Relaxed surfaces of KPd3O4 (Pm-3n)

Miller indices refer to the conventional cell with roughly a = 5.8 Å. A slab's termination, or an adsorbate's site, needn't be the most stable one. Unless it was free, the lattice is the bulk crystal's, which may come from another functional.

A (211) slab (8 K, 32 O and 24 Pd atoms), relaxed in r2SCAN:
64
Lattice="8.1719 0 0 0 10.0085 0 0 0 24.9961" pbc="T T F"
O 1.794 4.15 7.955
O 6.378 9.154 7.955
K 3.985 0.01 8.328
K 4.186 5.015 8.328
Pd 7.171 0.75 8.602
Pd 1.001 5.755 8.602
O 8.088 2.506 8.889
O 0.084 7.51 8.889
O 3.95 2.527 9.06
Pd 1.961 2.56 9.067
O 4.222 7.531 9.06
Pd 6.211 7.565 9.067
Pd 7.167 4.098 9.65
Pd 1.005 9.102 9.65
O 2.082 0.754 10.078
O 6.09 5.758 10.078
O 5.952 0.8 10.178
O 2.22 5.804 10.178
Pd 5.022 2.523 10.721
Pd 3.15 7.528 10.721
O 4.089 4.211 11.231
O 4.083 9.215 11.231
K 8.165 1.642 11.331
K 0.007 6.646 11.331
O 0.045 4.158 11.43
Pd 2.078 4.171 11.366
Pd 6.094 9.175 11.366
O 8.127 9.162 11.43
Pd 3.058 0.834 11.848
Pd 5.114 5.839 11.848
O 2.042 2.481 12.508
O 6.128 2.523 12.488
O 2.044 7.527 12.488
O 6.13 7.485 12.508
Pd 7.144 4.17 13.148
Pd 1.028 9.174 13.148
O 4.131 0.847 13.566
Pd 6.164 0.833 13.63
Pd 2.008 5.838 13.63
O 4.041 5.851 13.566
K 4.079 3.362 13.666
K 4.093 8.367 13.666
O 0.003 0.793 13.765
O 8.169 5.797 13.765
Pd 0.936 2.481 14.275
Pd 7.236 7.485 14.275
O 1.866 4.204 14.818
O 6.305 9.209 14.818
O 6.168 4.25 14.918
O 2.004 9.254 14.918
Pd 3.081 0.906 15.346
Pd 5.091 5.911 15.346
Pd 6.047 2.444 15.929
O 8.036 2.477 15.937
Pd 2.125 7.448 15.929
O 0.136 7.481 15.937
O 4.002 2.498 16.107
O 4.17 7.502 16.107
Pd 3.085 4.254 16.394
Pd 5.087 9.258 16.394
K 8.071 4.994 16.668
K 0.1 9.998 16.668
O 5.88 0.854 17.041
O 2.292 5.859 17.041

A (211) slab with H added as an adsorbate (1 H, 8 K, 32 O and 24 Pd atoms), relaxed in r2SCAN with the first 34 atoms held:
65
Lattice="8.1719 0 0 0 10.0085 0 0 0 24.9961" pbc="T T F"
O 1.794 4.15 6.705
O 6.378 9.154 6.705
K 3.985 0.01 7.078
K 4.186 5.015 7.078
Pd 7.171 0.75 7.352
Pd 1.001 5.755 7.352
O 8.088 2.506 7.639
O 0.084 7.51 7.639
O 3.95 2.527 7.81
Pd 1.961 2.56 7.817
O 4.222 7.531 7.81
Pd 6.211 7.565 7.817
Pd 7.167 4.098 8.4
Pd 1.005 9.102 8.4
O 2.082 0.754 8.828
O 6.09 5.758 8.828
O 5.952 0.8 8.928
O 2.22 5.804 8.928
Pd 5.022 2.523 9.471
Pd 3.15 7.528 9.471
O 4.089 4.211 9.981
O 4.083 9.215 9.981
K 8.165 1.642 10.081
Pd 2.078 4.171 10.116
K 0.007 6.646 10.081
Pd 6.094 9.175 10.116
O 0.045 4.158 10.18
O 8.127 9.162 10.18
Pd 3.058 0.834 10.598
Pd 5.114 5.839 10.598
O 6.128 2.523 11.238
O 2.044 7.527 11.238
O 2.042 2.481 11.258
O 6.13 7.485 11.258
Pd 7.155 4.173 11.88
Pd 1.023 9.181 11.896
O 4.127 0.845 12.326
O 4.039 5.847 12.313
Pd 6.152 0.832 12.396
K 4.076 3.357 12.424
Pd 2.005 5.841 12.381
K 4.093 8.366 12.419
O 8.167 0.799 12.525
O 8.166 5.81 12.512
Pd 0.932 2.491 13.029
Pd 7.224 7.497 13.036
O 1.868 4.209 13.57
O 6.201 4.263 13.648
O 6.295 9.227 13.621
O 1.994 9.264 13.665
Pd 3.081 0.908 14.113
Pd 5.094 5.879 14.091
Pd 6.055 2.535 14.661
O 8.04 2.487 14.701
O 0.121 7.488 14.703
Pd 2.109 7.464 14.676
O 4.018 2.504 14.899
O 4.153 7.442 14.859
Pd 3.075 4.269 15.158
Pd 5.011 9.152 15.182
K 8.071 5.008 15.419
K 0.065 9.997 15.375
O 2.266 5.871 15.801
O 5.869 0.877 15.924
H 5.131 1.256 16.421

A (211) slab with H added as an adsorbate (1 H, 8 K, 32 O and 24 Pd atoms), relaxed in r2SCAN with the first 34 atoms held:
65
Lattice="8.1719 0 0 0 10.0085 0 0 0 24.9961" pbc="T T F"
O 1.794 4.15 6.705
O 6.378 9.154 6.705
K 3.985 0.01 7.078
K 4.186 5.015 7.078
Pd 7.171 0.75 7.352
Pd 1.001 5.755 7.352
O 8.088 2.506 7.639
O 0.084 7.51 7.639
O 3.95 2.527 7.81
Pd 1.961 2.56 7.817
O 4.222 7.531 7.81
Pd 6.211 7.565 7.817
Pd 7.167 4.098 8.4
Pd 1.005 9.102 8.4
O 2.082 0.754 8.828
O 6.09 5.758 8.828
O 5.952 0.8 8.928
O 2.22 5.804 8.928
Pd 5.022 2.523 9.471
Pd 3.15 7.528 9.471
O 4.089 4.211 9.981
O 4.083 9.215 9.981
K 8.165 1.642 10.081
Pd 2.078 4.171 10.116
K 0.007 6.646 10.081
Pd 6.094 9.175 10.116
O 0.045 4.158 10.18
O 8.127 9.162 10.18
Pd 3.058 0.834 10.598
Pd 5.114 5.839 10.598
O 6.128 2.523 11.238
O 2.044 7.527 11.238
O 2.042 2.481 11.258
O 6.13 7.485 11.258
Pd 7.165 4.17 11.875
Pd 1.017 9.182 11.892
O 4.123 0.839 12.325
O 4.038 5.854 12.315
Pd 6.157 0.834 12.398
K 4.079 3.357 12.414
Pd 2.013 5.836 12.377
O 8.167 0.802 12.522
O 0.001 5.807 12.506
K 4.092 8.358 12.46
Pd 0.94 2.491 13.031
Pd 7.218 7.486 13.033
O 1.875 4.217 13.581
O 6.224 4.233 13.635
O 6.274 9.207 13.601
O 1.973 9.272 13.657
Pd 3.077 0.914 14.112
Pd 5.178 5.823 14.081
Pd 6.052 2.498 14.693
O 8.052 2.492 14.704
O 0.078 7.486 14.713
Pd 2.04 7.488 14.662
O 4.004 2.498 14.872
O 4.183 7.502 14.929
Pd 3.116 4.265 15.148
Pd 5.135 9.385 15.244
K 0.127 0.02 15.42
K 8.139 4.984 15.443
O 2.354 5.917 15.818
H 3.985 7.052 15.774
O 5.961 0.948 15.852

A (211) slab with CO added as an adsorbate (1 C, 8 K, 33 O and 24 Pd atoms), relaxed in r2SCAN with the first 34 atoms held:
66
Lattice="8.1719 0 0 0 10.0085 0 0 0 24.9961" pbc="T T F"
O 1.794 4.15 6.705
O 6.378 9.154 6.705
K 3.985 0.01 7.078
K 4.186 5.015 7.078
Pd 7.171 0.75 7.352
Pd 1.001 5.755 7.352
O 8.088 2.506 7.639
O 0.084 7.51 7.639
O 3.95 2.527 7.81
Pd 1.961 2.56 7.817
O 4.222 7.531 7.81
Pd 6.211 7.565 7.817
Pd 7.167 4.098 8.4
Pd 1.005 9.102 8.4
O 2.082 0.754 8.828
O 6.09 5.758 8.828
O 5.952 0.8 8.928
O 2.22 5.804 8.928
Pd 5.022 2.523 9.471
Pd 3.15 7.528 9.471
O 4.089 4.211 9.981
O 4.083 9.215 9.981
K 8.165 1.642 10.081
Pd 2.078 4.171 10.116
K 0.007 6.646 10.081
Pd 6.094 9.175 10.116
O 0.045 4.158 10.18
O 8.127 9.162 10.18
Pd 3.058 0.834 10.598
Pd 5.114 5.839 10.598
O 6.128 2.523 11.238
O 2.044 7.527 11.238
O 2.042 2.481 11.258
O 6.13 7.485 11.258
Pd 7.146 4.173 11.895
Pd 1.021 9.171 11.901
O 4.126 0.849 12.315
O 4.037 5.85 12.311
Pd 6.16 0.828 12.403
K 4.078 3.361 12.409
Pd 2.002 5.838 12.377
K 4.091 8.374 12.417
O 8.167 0.787 12.525
O 8.161 5.807 12.516
Pd 0.93 2.483 13.018
Pd 7.221 7.497 13.034
O 1.863 4.204 13.561
O 6.249 9.202 13.627
O 6.176 4.252 13.658
O 2 9.247 13.664
Pd 3.055 0.917 14.09
Pd 5.099 5.899 14.069
Pd 6.05 2.444 14.653
O 8.041 2.485 14.679
Pd 2.105 7.429 14.667
O 0.122 7.484 14.692
O 4.006 2.494 14.837
O 4.151 7.475 14.813
Pd 3.085 4.243 15.137
Pd 5.067 9.265 15.25
K 8.064 4.991 15.429
K 0.144 10.001 15.437
O 5.998 0.897 15.82
O 2.287 5.846 15.78
C 3.988 9.475 16.767
O 3.329 9.666 17.675

A (211) slab with CO added as an adsorbate (1 C, 8 K, 33 O and 24 Pd atoms), relaxed in r2SCAN with the first 34 atoms held:
66
Lattice="8.1719 0 0 0 10.0085 0 0 0 24.9961" pbc="T T F"
O 1.794 4.15 6.705
O 6.378 9.154 6.705
K 3.985 0.01 7.078
K 4.186 5.015 7.078
Pd 7.171 0.75 7.352
Pd 1.001 5.755 7.352
O 8.088 2.506 7.639
O 0.084 7.51 7.639
O 3.95 2.527 7.81
Pd 1.961 2.56 7.817
O 4.222 7.531 7.81
Pd 6.211 7.565 7.817
Pd 7.167 4.098 8.4
Pd 1.005 9.102 8.4
O 2.082 0.754 8.828
O 6.09 5.758 8.828
O 5.952 0.8 8.928
O 2.22 5.804 8.928
Pd 5.022 2.523 9.471
Pd 3.15 7.528 9.471
O 4.089 4.211 9.981
O 4.083 9.215 9.981
K 8.165 1.642 10.081
Pd 2.078 4.171 10.116
K 0.007 6.646 10.081
Pd 6.094 9.175 10.116
O 0.045 4.158 10.18
O 8.127 9.162 10.18
Pd 3.058 0.834 10.598
Pd 5.114 5.839 10.598
O 6.128 2.523 11.238
O 2.044 7.527 11.238
O 2.042 2.481 11.258
O 6.13 7.485 11.258
Pd 7.139 4.175 11.895
Pd 1.022 9.172 11.905
O 4.12 0.856 12.29
O 4.033 5.851 12.31
Pd 6.154 0.813 12.378
K 4.072 3.356 12.417
Pd 1.996 5.835 12.379
K 4.085 8.381 12.417
O 0.001 0.783 12.522
O 8.159 5.799 12.509
Pd 0.94 2.464 13.035
Pd 7.223 7.497 13.024
O 1.853 4.2 13.569
O 6.293 9.184 13.607
O 6.158 4.278 13.66
O 1.975 9.217 13.684
Pd 5.069 5.935 14.075
Pd 3.024 0.882 14.23
Pd 6.04 2.462 14.645
O 8.026 2.487 14.677
Pd 2.067 7.407 14.679
O 0.092 7.457 14.695
O 4.006 2.529 14.848
O 4.102 7.504 14.845
Pd 4.915 9.363 15.148
Pd 3.046 4.238 15.157
K 0.087 9.985 15.45
K 8.027 4.98 15.458
O 5.924 0.901 15.762
O 2.251 5.834 15.794
C 3.355 0.02 16.155
O 2.733 0.126 17.124

A (211) slab with CO added as an adsorbate (1 C, 8 K, 33 O and 24 Pd atoms), relaxed in r2SCAN with the first 34 atoms held:
66
Lattice="8.1719 0 0 0 10.0085 0 0 0 24.9961" pbc="T T F"
O 1.794 4.15 6.705
O 6.378 9.154 6.705
K 3.985 0.01 7.078
K 4.186 5.015 7.078
Pd 7.171 0.75 7.352
Pd 1.001 5.755 7.352
O 8.088 2.506 7.639
O 0.084 7.51 7.639
O 3.95 2.527 7.81
Pd 1.961 2.56 7.817
O 4.222 7.531 7.81
Pd 6.211 7.565 7.817
Pd 7.167 4.098 8.4
Pd 1.005 9.102 8.4
O 2.082 0.754 8.828
O 6.09 5.758 8.828
O 5.952 0.8 8.928
O 2.22 5.804 8.928
Pd 5.022 2.523 9.471
Pd 3.15 7.528 9.471
O 4.089 4.211 9.981
O 4.083 9.215 9.981
K 8.165 1.642 10.081
Pd 2.078 4.171 10.116
K 0.007 6.646 10.081
Pd 6.094 9.175 10.116
O 0.045 4.158 10.18
O 8.127 9.162 10.18
Pd 3.058 0.834 10.598
Pd 5.114 5.839 10.598
O 6.128 2.523 11.238
O 2.044 7.527 11.238
O 2.042 2.481 11.258
O 6.13 7.485 11.258
Pd 7.183 4.172 11.877
Pd 0.999 9.192 11.868
O 4.125 0.834 12.321
O 4.056 5.85 12.328
Pd 6.157 0.838 12.401
K 4.084 3.351 12.421
Pd 2.033 5.832 12.41
O 8.164 0.824 12.516
O 0.018 5.813 12.527
K 4.089 8.355 12.472
Pd 7.219 7.506 13.033
Pd 0.959 2.505 13.051
O 6.271 4.223 13.647
O 6.259 9.212 13.608
O 1.909 9.317 13.634
O 1.91 4.226 13.665
Pd 3.071 0.877 14.111
Pd 5.203 5.799 14.072
Pd 2.006 7.625 14.642
Pd 6.087 2.487 14.7
O 8.081 2.501 14.734
O 0.064 7.522 14.719
O 4.041 2.402 14.883
O 4.099 7.471 15.03
Pd 3.244 4.123 15.217
Pd 5.167 9.357 15.296
K 0.152 0.048 15.513
K 0.041 5.007 15.462
O 5.991 0.935 15.866
O 2.656 6.059 15.967
C 3.875 6.589 16.074
O 4.687 6.382 16.946
